Relaxed point defects in FeB (Pnma)

Each is one defect in a periodic cell, named by the atoms that it adds and removes. Nearby atoms may have rearranged, and its site needn't be the most stable one. Unless it was free, the lattice is the bulk crystal's, which may come from another functional.

One interstitial H atom (B32Fe32H, net moment 0.1 μB), relaxed in r2SCAN with the lattice free:
65
Lattice="-11.0011 -11.7044 -4.0224 11.0137 17.5565 -0.0341 -11.0011 -23.4087 -4.0224" pbc="T T T"
B -11.187 -18.307 -6.556
B -16.689 -27.078 -6.529
Fe -12.79 -19.767 -6.529
Fe -7.276 -10.992 -6.535
Fe -14.712 -24.15 -5.586
Fe -14.716 -21.226 -5.584
B -10.807 -19.759 -5.585
B -10.824 -16.847 -5.617
Fe -9.184 -15.374 -5.614
B -10.824 -13.901 -5.617
Fe -9.205 -12.455 -5.597
B -5.299 -10.985 -5.6
B -5.299 -8.058 -5.6
B -5.3 -5.133 -5.601
Fe -6.506 -15.374 -4.561
Fe -6.519 -12.449 -4.559
Fe -6.519 -9.522 -4.561
Fe -6.519 -6.594 -4.559
Fe -12.033 -24.158 -4.547
Fe -12.033 -21.226 -4.534
Fe -12.033 -18.294 -4.547
B -8.03 -16.835 -4.497
Fe -12.08 -15.374 -4.545
B -8.03 -13.912 -4.497
B -8.037 -10.985 -4.503
B -8.037 -8.058 -4.503
B -2.549 -8.056 -4.517
B -2.536 -5.134 -4.519
B -2.536 -2.205 -4.519
B -2.549 0.717 -4.517
H -10.4 -15.374 -4.186
B -8.447 -18.303 -3.59
B -8.398 -15.374 -3.569
B -8.447 -12.445 -3.59
B -8.451 -9.522 -3.597
B -2.967 -9.522 -3.603
B -2.952 -6.596 -3.606
B -2.953 -3.67 -3.61
Fe 1.044 -2.205 -3.568
B -2.952 -0.743 -3.606
Fe 1.058 0.705 -3.561
Fe 1.058 3.66 -3.561
Fe 1.044 6.57 -3.568
Fe -4.474 -10.986 -3.547
Fe -4.474 -8.057 -3.547
Fe -4.467 -5.133 -3.546
Fe -4.467 -2.206 -3.546
B -5.686 -12.449 -2.504
B -5.686 -9.522 -2.506
B -5.686 -6.595 -2.504
Fe -1.796 -5.135 -2.509
B -0.193 -3.67 -2.538
Fe -1.796 -2.204 -2.509
B -0.186 -0.737 -2.533
Fe -1.789 0.723 -2.507
B -0.194 2.183 -2.481
Fe 3.725 3.653 -2.513
Fe 3.727 6.572 -2.522
Fe 3.727 9.497 -2.522
Fe -3.711 -6.598 -1.563
Fe -3.713 -3.67 -1.569
B 0.194 0.716 -1.562
Fe 1.797 2.183 -1.572
Fe 1.796 5.116 -1.574
B 5.701 9.499 -1.579
